Relaxed point defects in YTeSe3Cu2Sc (Pm)

Each is one defect in a periodic cell, named by the atoms that it adds and removes. Nearby atoms may have rearranged, and its site needn't be the most stable one. Unless it was free, the lattice is the bulk crystal's, which may come from another functional.

One interstitial H atom (Cu16HSc8Se24Te8Y8, charge +1), loosely relaxed in r2SCAN:
65
Lattice="7.0549 -8.1563 0.0052 7.0549 8.1563 0.0052 -0.0134 0 13.2326" pbc="T T T"
Y 7.067 -4.075 0.014
Y 3.47 -2.024 0.023
Y 7.07 0.035 0.009
Y 3.493 2.053 0.015
Se 8.211 -6.107 1.872
Se 8.201 -2.026 1.869
Se 8.2 2.051 1.863
Se 8.203 6.132 1.856
Te 11.749 0.005 2.043
Te 4.698 -4.074 2.064
Te 4.703 0.002 2.065
Te 4.693 4.079 2.063
Cu 7.183 -4.067 2.919
Cu 10.41 -2.031 2.938
Cu 0.122 0.013 2.868
Cu 7.182 0.013 2.936
Cu 10.409 2.041 2.938
Cu 7.181 4.097 2.878
Cu 3.356 -2.035 2.962
Cu 3.366 2.036 2.984
Se 7.071 -4.068 5.298
Se 3.529 -1.989 5.336
Se 10.538 -2.008 5.306
Se 7.045 0.017 5.321
Se 14.048 0.019 5.255
Se 10.541 2.085 5.305
Se 7.082 4.171 5.258
Se 3.544 1.99 5.371
Sc 5.967 2.165 6.541
Sc 5.833 -6.111 6.575
Sc 9.457 -4.082 6.583
Sc 5.905 -2.076 6.59
Sc 2.211 -0.015 6.559
Sc 9.422 0.049 6.588
Sc 9.414 4.133 6.594
Sc 5.813 6.155 6.595
Se 4.675 -4.111 8.287
Se 11.745 0.024 8.313
Se 4.714 4.127 8.289
Se 4.641 0.149 8.377
Te 8.181 -6.09 8.468
Te 8.252 -2.031 8.472
Te 8.203 2.067 8.49
Te 8.184 6.136 8.495
Cu 5.724 -6.115 9.346
H 5.324 -0.933 9.273
Cu 5.734 2.163 9.342
Cu 5.699 6.159 9.345
Cu 9.575 -4.087 9.363
Cu 2.409 0.047 9.362
Cu 9.547 0.032 9.366
Cu 9.53 4.102 9.367
Cu 6.033 -2.637 9.545
Se 5.84 -6.087 11.734
Se 9.393 -4.072 11.741
Se 2.345 0.017 11.741
Se 9.39 0.02 11.741
Se 5.838 2.053 11.736
Se 9.396 4.104 11.742
Se 5.83 6.135 11.731
Se 5.841 -2.019 11.783
Y 7.034 -8.137 13.201
Y 10.524 -2.025 13.234
Y 10.532 2.06 13.233
Y 7.032 4.098 13.205

One interstitial H atom (Cu16HSc8Se24Te8Y8, charge -1), relaxed in r2SCAN:
65
Lattice="7.0549 -8.1563 0.0052 7.0549 8.1563 0.0052 -0.0134 0 13.2326" pbc="T T T"
Y 0 0.001 0.081
Y 7.055 4.079 0.091
Se 8.224 -6.055 1.741
Se 8.223 1.969 1.744
Se 8.138 -2.044 1.758
Se 8.268 6.114 1.829
Te 4.706 -4.091 2.004
Te 4.709 0.008 2.001
Te 11.678 -0.005 2.023
Te 4.622 4.069 2.023
Cu 7.181 -4.094 2.879
Cu 3.44 -2.039 2.923
Cu 10.253 -2.042 2.897
Cu 7.181 0.009 2.878
Cu 3.317 1.993 2.915
Cu 10.376 2.072 2.919
Cu 6.679 4.892 3.278
Cu 6.684 7.345 3.275
H 5.962 6.121 4.16
Se 7.241 -7.905 5.298
Se 7.095 -4.055 5.265
Se 3.555 -2.034 5.291
Se 10.485 -2.033 5.271
Se 7.097 -0.004 5.263
Se 3.562 2.046 5.275
Se 10.618 2.044 5.277
Se 7.234 3.857 5.313
Sc 6.009 6.138 6.14
Sc 5.877 -6.061 6.61
Sc 9.466 -4.091 6.595
Sc 5.924 -2.027 6.55
Sc 2.463 0.016 6.621
Sc 9.466 0.025 6.59
Sc 5.873 2.001 6.611
Sc 9.519 4.071 6.626
Se 11.79 0 8.243
Se 4.737 -4.094 8.33
Se 4.742 0.004 8.325
Se 4.731 4.066 8.255
Te 8.221 6.114 8.406
Te 8.249 -6.118 8.499
Te 8.237 -2.042 8.462
Te 8.248 2.031 8.496
Cu 5.735 6.11 9.179
Cu 5.753 -6.172 9.339
Cu 9.603 -4.077 9.323
Cu 5.754 -2.046 9.288
Cu 9.607 -0.009 9.319
Cu 5.755 2.084 9.341
Cu 2.5 -0.036 9.362
Cu 9.548 4.098 9.367
Se 5.859 -6.164 11.73
Se 9.412 -4.065 11.686
Se 5.841 -2.037 11.68
Se 2.307 -0.009 11.74
Se 9.413 -0.01 11.684
Se 5.863 2.089 11.731
Se 9.362 4.089 11.745
Se 5.9 6.116 11.72
Y 7.056 -4.088 13.157
Y 3.512 -2.037 13.193
Y 10.567 -2.038 13.165
Y 7.059 0.014 13.157
Y 3.477 2.046 13.184
Y 10.529 2.033 13.189

One interstitial H atom (Cu16HSc8Se24Te8Y8, atomic moments summing to 0.8 μB), relaxed in r2SCAN:
65
Lattice="7.0549 -8.1563 0.0052 7.0549 8.1563 0.0052 -0.0134 0 13.2326" pbc="T T T"
Y 7.061 -4.073 0.032
Y 3.482 -2.028 0.032
Y 10.544 -2.02 0.007
Y 7.065 0.022 0.016
Y 10.545 2.059 0.02
Se 8.193 -6.1 1.869
Se 8.201 -2.026 1.88
Se 8.195 2.048 1.875
Se 8.206 6.135 1.872
Te 4.705 4.09 2.042
Te 4.694 -4.07 2.078
Te 4.697 0.003 2.06
Te 11.755 0.006 2.059
Cu 10.411 -2.035 2.943
Cu 0.124 0.02 2.908
Cu 10.408 2.041 2.948
Cu 3.349 2.055 2.905
Cu 7.184 4.102 2.911
Cu 7.17 -4.052 2.963
Cu 3.36 -2.03 2.987
Cu 7.168 0.008 2.952
Se 7.043 -8.111 5.288
Se 7.026 -3.997 5.345
Se 10.555 -1.991 5.304
Se 7.037 0.022 5.338
Se 3.474 2.115 5.253
Se 10.534 2.069 5.309
Se 7.063 4.144 5.286
Se 3.515 -1.994 5.361
Sc 5.844 -6.079 6.573
Sc 9.408 -4.025 6.587
Sc 9.408 0.039 6.61
Sc 2.354 0.085 6.576
Sc 5.825 2.106 6.552
Sc 9.401 4.112 6.608
Sc 5.852 6.166 6.59
Sc 5.827 -1.963 6.765
Se 4.548 0.333 8.246
Se 4.645 -4.207 8.316
Se 11.757 0.005 8.321
Se 4.726 4.146 8.296
Te 8.183 -6.07 8.48
Te 8.319 -2.044 8.518
Te 8.186 2.05 8.487
Te 8.219 6.144 8.495
H 5.451 -1.418 8.655
Cu 5.747 6.16 9.347
Cu 5.735 -6.16 9.36
Cu 9.614 -4.112 9.379
Cu 9.559 0.049 9.384
Cu 2.414 0.05 9.378
Cu 5.742 2.176 9.358
Cu 9.505 4.08 9.38
Cu 6.008 -2.624 9.501
Se 5.851 2.052 11.748
Se 5.84 6.135 11.743
Se 5.844 -6.098 11.753
Se 9.385 -4.065 11.758
Se 5.847 -2.03 11.781
Se 2.342 0.008 11.755
Se 9.389 0.027 11.761
Se 9.399 4.099 11.76
Y 7.041 -8.14 13.227
Y 3.482 2.053 13.228
Y 7.044 4.099 13.224
